Relaxed surfaces of In5Hg2Te2 (Cmce)

Miller indices refer to the conventional cell with roughly a = 15.5 Å, b = 8.2 Å, c = 8.1 Å. A slab's termination, or an adsorbate's site, needn't be the most stable one. Unless it was free, the lattice is the bulk crystal's, which may come from another functional.

A (001) slab (8 Hg, 20 In and 8 Te atoms), relaxed in r2SCAN+rVV10 with the first 12 atoms held:
36
Lattice="7.9675 0 0 3.9837 7.9119 0 0 0 28.8886" pbc="T T F"
In 0 0 12.456
Te 7.967 3.308 12.456
Te 3.984 4.604 12.456
Hg 2.891 0 13.544
In 5.333 2.108 13.764
In 9.317 5.804 13.764
In 1.349 2.108 15.125
In 5.333 5.804 15.125
Hg 6.874 0 15.344
In 3.984 0 16.433
Te 3.984 3.308 16.433
Te 7.967 4.604 16.433
Hg 6.899 0 7.279
In 1.674 2.082 7.251
In 5.658 5.83 7.251
In 4.085 0 8.392
Te 4.287 3.309 8.504
Te 8.27 4.603 8.504
Hg 1.142 0 9.58
In 6.876 2.166 9.794
In 2.892 5.746 9.794
In 2.738 2.068 11.145
In 6.721 5.844 11.145
Hg 5.183 0 11.25
Hg 1.199 0 17.638
In 6.721 2.068 17.743
In 10.705 5.844 17.743
In 2.892 2.166 19.095
In 6.876 5.746 19.095
Hg 5.125 0 19.309
Te 8.27 3.309 20.384
Te 4.287 4.603 20.384
In 0.101 0 20.496
Hg 2.915 0 21.609
In 5.658 2.082 21.638
In 9.642 5.83 21.638

A (310) slab (12 Hg, 30 In and 12 Te atoms), relaxed in r2SCAN+rVV10 with the first 20 atoms held:
54
Lattice="7.9547 0 0 0 14.3329 0 0 0 27.7077" pbc="T T F"
In 6.646 8.723 11.568
In 2.669 2.289 11.741
Te 3.977 5.148 12.195
Hg 2.889 13.421 12.151
In 6.646 3.36 12.451
In 0 0 12.754
In 1.308 10.972 13.058
Te 3.977 9.185 13.313
Hg 5.066 0.911 13.358
In 5.286 12.044 13.767
In 1.308 5.61 13.94
Hg 1.089 2.41 14.35
Te 0 8.47 14.394
In 5.286 6.682 14.65
In 3.977 3.322 14.953
In 2.669 14.294 15.257
Te 0 12.507 15.513
Hg 6.866 4.233 15.557
In 6.646 1.033 15.966
In 2.669 8.932 16.14
In 5.965 1.528 7.106
Te 4.628 13.071 7.726
Hg 2.602 6.582 8.07
In 0.799 4.046 8.336
In 6.614 10.949 8.364
In 7.532 7.408 8.528
Te 3.587 2.673 8.856
Hg 4.776 8.615 9.125
In 5.157 5.232 9.313
In 1.168 13.157 9.582
Te 7.627 1.543 9.839
Hg 1.197 9.899 9.788
In 3.859 11.279 10.231
In 5.041 0.136 10.291
Te 0.198 5.626 11.058
In 2.647 7.636 11.061
Hg 6.765 11.904 11.249
Hg 2.788 5.75 16.459
In 6.624 10.018 16.647
Te 4.175 12.028 16.65
In 1.064 3.186 17.417
In 7.837 6.376 17.477
Te 3.649 1.779 17.869
Hg 5.174 7.755 17.919
In 5.145 4.497 18.126
In 1.18 12.422 18.395
Hg 0.798 9.04 18.583
Te 7.564 0.649 18.852
In 3.555 10.247 19.179
In 2.637 6.705 19.344
In 4.776 13.608 19.371
Hg 6.579 11.073 19.638
Te 0.651 4.584 19.982
In 1.988 1.793 20.602

A (100) slab (8 Hg, 20 In and 8 Te atoms), relaxed in r2SCAN+rVV10 with the first 12 atoms held:
36
Lattice="7.9675 0 0 0 7.9547 0 0 0 28.8678" pbc="T T F"
In 2.635 1.308 12.586
In 6.618 2.669 12.586
In 1.349 5.286 12.586
In 5.333 6.646 12.586
Te 0 0 13.786
Te 3.984 3.977 13.786
Te 3.984 0 15.082
Te 0 3.977 15.082
In 6.618 1.308 16.282
In 2.635 2.669 16.282
In 5.333 5.286 16.282
In 1.349 6.646 16.282
Te 0 0 7.126
Te 3.984 3.977 7.126
In 2.671 1.31 8.274
In 6.654 2.668 8.274
In 1.313 5.287 8.274
In 5.297 6.645 8.274
In 0 0 10.212
In 3.984 3.977 10.212
Hg 5.121 1.13 10.472
Hg 1.138 2.847 10.472
Hg 6.83 5.108 10.472
Hg 2.846 6.825 10.472
Hg 1.138 1.13 18.395
Hg 5.121 2.847 18.395
Hg 2.846 5.108 18.395
Hg 6.83 6.825 18.395
In 3.984 0 18.656
In 0 3.977 18.656
In 6.654 1.31 20.594
In 2.671 2.668 20.594
In 5.297 5.287 20.594
In 1.313 6.645 20.594
Te 3.984 0 21.742
Te 0 3.977 21.742

A (201) slab (8 Hg, 20 In and 8 Te atoms), relaxed in r2SCAN+rVV10 with the first 13 atoms held:
36
Lattice="7.9675 0 0 3.9837 11.2195 0 0 0 25.4468" pbc="T T F"
In 1.349 2.261 10.822
Te 3.984 0.487 10.894
In 10.602 8.054 11.006
Hg 2.891 4.868 11.202
Hg 6.874 3.592 12.471
In 6.618 0.406 12.667
Te 7.967 7.973 12.78
In 5.333 6.199 12.851
In 3.984 2.82 13.239
In 6.618 10.661 13.627
Te 3.984 8.887 13.699
In 9.317 5.234 13.811
Hg 1.093 2.048 14.007
In 1.102 0.839 7.203
Te 3.74 2.253 7.211
In 3.719 9.205 7.365
Te 7.776 3.355 8.14
In 2.456 4.931 8.135
In 9.168 10.994 8.134
Hg 9.021 7.709 8.411
Hg 5.009 6.535 9.054
In 5.145 3.236 9.789
In 6.63 9.001 9.97
Te 4.041 10.734 10.027
In 7.746 5.598 10.361
Hg 5.187 1.011 15.396
Te 4.928 4.958 15.548
In 9.377 8.995 15.489
In 6.251 7.779 15.952
In 7.877 0.001 16.178
In 7.396 3.255 16.282
In 2.78 2.616 16.61
Te 8.855 6.054 16.601
Hg 6.864 10.77 16.768
Hg 3.704 8.352 17.514
In 3.384 5.378 18.177

A (401) slab (24 Hg, 60 In and 24 Te atoms), relaxed in r2SCAN+rVV10 with the first 44 atoms held:
108
Lattice="15.935 0 0 3.9837 17.7682 0 0 0 24.9664" pbc="T T F"
In 9.317 8.536 10.694
In 17.284 8.536 10.694
Hg 5.077 13.232 10.712
Hg 13.044 13.232 10.712
Te 7.967 5.611 10.808
Te 15.935 5.611 10.808
In 9.317 17.535 10.926
In 17.284 17.535 10.926
In 5.333 7.317 11.3
In 13.3 7.317 11.3
Te 7.967 1.473 11.418
Te 15.935 1.473 11.418
Hg 9.061 11.62 11.514
Hg 17.028 11.62 11.514
In 5.333 16.317 11.532
In 13.3 16.317 11.532
In 3.984 10.646 11.998
In 11.951 10.646 11.998
In 2.635 4.974 12.465
In 10.602 4.974 12.465
Hg 6.874 9.671 12.483
Hg 14.842 9.671 12.483
Te 3.984 2.05 12.579
Te 11.951 2.05 12.579
In 10.602 13.974 12.697
In 18.57 13.974 12.697
In 6.618 3.756 13.071
In 14.586 3.756 13.071
Te 7.967 15.68 13.189
Te 15.935 15.68 13.189
Hg 2.891 8.059 13.285
Hg 10.858 8.059 13.285
In 6.618 12.756 13.303
In 14.586 12.756 13.303
In 7.967 7.084 13.77
In 15.935 7.084 13.77
In 1.349 1.413 14.236
In 9.317 1.413 14.236
Hg 5.077 6.11 14.254
Hg 13.044 6.11 14.254
Te 3.984 16.257 14.35
Te 11.951 16.257 14.35
In 9.317 10.413 14.468
In 17.284 10.413 14.468
In 5.42 7.393 7.296
Te 7.969 12.69 7.296
Hg 9.058 16.279 7.269
Te 15.83 12.615 7.37
In 8.93 5.504 7.923
Te 8.286 8.537 7.942
Te 16.593 8.69 7.869
In 13.576 14.57 7.936
In 1.314 5.606 7.954
In 14.034 7.188 8.065
In 5.771 14.645 8.056
Hg 13.36 1.249 8.214
In 4.061 17.388 8.238
In 8.083 0.184 8.475
Hg 7.084 3.059 8.479
In 14.318 4.125 8.543
In 1.219 2.396 8.785
Te 12.231 9.569 8.863
Te 4.235 9.792 8.919
In 10.61 12.274 8.879
In 18.518 12.337 8.902
Hg 15.023 16.971 9.023
Hg 6.949 17.331 9.202
In 4.288 2.498 9.424
In 14.869 10.747 9.426
In 6.936 10.828 9.371
Te 3.918 5.485 9.534
Hg 10.89 15.301 9.612
In 10.532 2.227 9.688
Te 11.615 5.122 9.654
Hg 18.737 15.23 9.737
In 8.057 14.117 10.115
In 15.957 14.114 10.109
In 5.397 0.189 14.61
In 13.408 0.086 14.743
In 13.374 8.996 14.95
In 5.478 8.967 15.044
Hg 8.986 4.308 15.058
Hg 1.151 4.537 15.163
Te 12.462 11.772 15.334
Te 4.608 11.818 15.376
In 11.884 3.452 15.471
In 3.944 3.683 15.542
Hg 14.925 2.399 15.993
In 10.363 6.819 16.036
Te 16.758 12.886 16.045
In 14.592 14.991 15.978
Te 8.77 12.956 16.081
In 6.99 15.286 16.091
Hg 6.652 2.533 16.194
In 2.502 7.173 16.214
Hg 11.053 0.161 16.438
Hg 3.208 0.998 16.705
In 14.739 5.714 16.674
In 6.824 5.751 16.672
Te 7.956 8.739 16.777
Te 15.737 8.708 16.766
In 3.456 14.221 16.783
In 11.493 14.336 16.841
In 8.18 0.126 17.098
In 4.703 17.063 17.273
Hg 9.404 16.596 17.433
In 6.64 11.504 17.825
In 14.516 11.536 17.765
